Relaxed surfaces of Zn4Be7Cu (R3m)

Miller indices refer to the conventional cell with roughly a = 4.4 Å, c = 22.1 Å. A slab's termination, or an adsorbate's site, needn't be the most stable one. Unless it was free, the lattice is the bulk crystal's, which may come from another functional.

A (0001) slab (7 Be, 1 Cu and 4 Zn atoms), relaxed in RPBE with the first 6 atoms held:
12
Lattice="4.4642 0 0 -2.2321 3.8662 0 0 0 20.0864" pbc="T T F"
Be 2.232 0.023 5.842
Be 1.136 1.922 5.842
Be 3.328 1.922 5.842
Zn 0 0 7.142
Be 0 2.577 7.595
Zn 2.232 1.289 8.084
Be 0 1.289 9.431
Be -1.116 3.222 9.431
Be 1.116 3.222 9.431
Cu 2.232 1.289 10.662
Zn 0 0 11.581
Zn 0 2.577 11.622

A (0001) slab (7 Be, 1 Cu and 4 Zn atoms), relaxed in RPBE with the first 6 atoms held:
12
Lattice="4.4642 0 0 -2.2321 3.8662 0 0 0 20.0864" pbc="T T F"
Zn 0 2.577 5.998
Zn 0 0 6.052
Cu 2.232 1.289 6.947
Be 0 1.305 8.202
Be -1.102 3.214 8.202
Be 1.102 3.214 8.202
Zn 2.232 1.289 9.527
Be 0 2.577 10.017
Zn 0 0 10.622
Be 2.232 0.022 11.789
Be 1.136 1.922 11.789
Be 3.329 1.922 11.789

A (0001) slab with Cl added as an adsorbate (21 Be, 1 Cl, 3 Cu and 12 Zn atoms), relaxed in RPBE with the first 18 atoms held:
37
Lattice="0 7.7323 0 -6.6964 3.8662 0 0 0 20.0864" pbc="T T F"
Zn -4.464 2.577 5.998
Zn 0 2.577 5.998
Zn -2.232 6.444 5.998
Zn 0 0 6.052
Zn -2.232 3.866 6.052
Zn -4.464 7.732 6.052
Cu -2.232 1.289 6.947
Cu -4.464 5.155 6.947
Cu 0 5.155 6.947
Be 0 1.305 8.202
Be -5.567 3.214 8.202
Be -3.362 3.214 8.202
Be -1.102 3.214 8.202
Be -2.232 5.171 8.202
Be -5.594 7.08 8.202
Be -3.335 7.08 8.202
Be -1.13 7.08 8.202
Be -4.464 9.037 8.202
Zn -2.217 1.28 9.501
Zn -0.015 5.146 9.501
Zn -4.464 5.172 9.501
Be 0 2.577 9.991
Be -2.232 6.444 9.991
Be -4.464 2.577 10.083
Zn -6.673 3.853 10.646
Zn -2.255 3.853 10.646
Zn -4.464 7.759 10.646
Be -1.092 1.89 11.758
Be -0.05 3.867 11.758
Be -5.555 5.842 11.758
Be -3.373 5.842 11.758
Be -1.14 5.756 11.758
Be -2.183 7.733 11.758
Be -3.29 1.9 11.886
Be -4.464 3.933 11.886
Be -5.638 9.632 11.886
Cl -4.464 2.577 13.566

A (0001) slab with Cl added as an adsorbate (21 Be, 1 Cl, 3 Cu and 12 Zn atoms), relaxed in RPBE with the first 18 atoms held:
37
Lattice="0 7.7323 0 -6.6964 3.8662 0 0 0 20.0864" pbc="T T F"
Zn -4.464 2.577 5.998
Zn 0 2.577 5.998
Zn -2.232 6.444 5.998
Zn 0 0 6.052
Zn -2.232 3.866 6.052
Zn -4.464 7.732 6.052
Cu -2.232 1.289 6.947
Cu -4.464 5.155 6.947
Cu 0 5.155 6.947
Be 0 1.305 8.202
Be -5.567 3.214 8.202
Be -3.362 3.214 8.202
Be -1.102 3.214 8.202
Be -2.232 5.171 8.202
Be -5.594 7.08 8.202
Be -3.335 7.08 8.202
Be -1.13 7.08 8.202
Be -4.464 9.037 8.202
Zn -4.464 5.155 9.511
Zn 0 5.155 9.511
Zn -2.232 1.288 9.602
Be -4.479 2.586 9.997
Be -2.232 6.427 9.997
Be -6.682 6.452 9.997
Zn -0.015 0.008 10.615
Zn -2.232 3.847 10.614
Zn -4.449 7.741 10.615
Be -4.521 3.91 11.748
Be -3.358 5.727 11.747
Be -1.106 5.727 11.747
Be -5.514 5.826 11.747
Be -6.64 7.776 11.748
Be -5.647 9.692 11.747
Be -1.043 1.974 11.783
Be -2.232 7.648 11.784
Be -3.421 9.706 11.783
Cl -2.232 9.019 13.407

A (0001) slab with OH added as an adsorbate (21 Be, 3 Cu, 1 H, 1 O and 12 Zn atoms), relaxed in RPBE with the first 18 atoms held:
38
Lattice="0 7.7323 0 -6.6964 3.8662 0 0 0 20.0864" pbc="T T F"
Zn -4.464 2.577 5.998
Zn 0 2.577 5.998
Zn -2.232 6.444 5.998
Zn 0 0 6.052
Zn -2.232 3.866 6.052
Zn -4.464 7.732 6.052
Cu -2.232 1.289 6.947
Cu -4.464 5.155 6.947
Cu 0 5.155 6.947
Be 0 1.305 8.202
Be -5.567 3.214 8.202
Be -3.362 3.214 8.202
Be -1.102 3.214 8.202
Be -2.232 5.171 8.202
Be -5.594 7.08 8.202
Be -3.335 7.08 8.202
Be -1.13 7.08 8.202
Be -4.464 9.037 8.202
Zn -2.216 1.28 9.509
Zn -0.016 5.146 9.509
Zn -4.464 5.173 9.509
Be 0 2.577 10.001
Be -2.232 6.444 10.001
Be -4.464 2.577 10.051
Zn -6.68 3.857 10.64
Zn -2.249 3.857 10.64
Zn -4.464 7.752 10.64
Be -1.094 1.894 11.782
Be -0.045 3.867 11.782
Be -5.557 5.838 11.782
Be -3.372 5.838 11.781
Be -1.138 5.76 11.781
Be -2.187 7.733 11.782
Be -3.298 1.904 11.899
Be -4.465 3.924 11.899
Be -5.631 9.636 11.898
O -4.464 2.578 12.959
H -4.466 2.578 13.933
